Relaxed crystal structures

Hf2(BO4)(PO4) (I-4m2), relaxed in r2SCAN:
{"group": "I-4m2", "cell": {"a": 6.488, "c": 5.703}, "sites": [["Hf", "2a", 0, 0, 0], ["Hf", "2c", 0, 0.5, 0.25], ["B", "2b", 0, 0, 0.5], ["P", "2d", 0, 0.5, 0.75], ["O", "8i", 0, 0.1774, 0.3291], ["O", "8i", 0, 0.3201, 0.9204]]}

HfTaO3N (Amm2), relaxed in r2SCAN:
{"group": "Amm2", "cell": {"a": 3.155, "b": 6.757, "c": 6.866}, "sites": [["Hf", "2a", 0, 0, 0], ["Ta", "2b", 0.5, 0, 0.4862], ["N", "2a", 0, 0, 0.3156], ["O", "2a", 0, 0, 0.6978], ["O", "4e", 0.5, 0.2008, 0.0055]]}

HfSnO4 (Cmmm), relaxed in PBEsol:
{"group": "Cmmm", "cell": {"a": 6.836, "b": 6.785, "c": 3.199}, "sites": [["Hf", "2a", 0, 0, 0], ["Sn", "2c", 0.5, 0, 0.5], ["O", "4g", 0.3056, 0, 0], ["O", "4j", 0, 0.1948, 0.5]]}
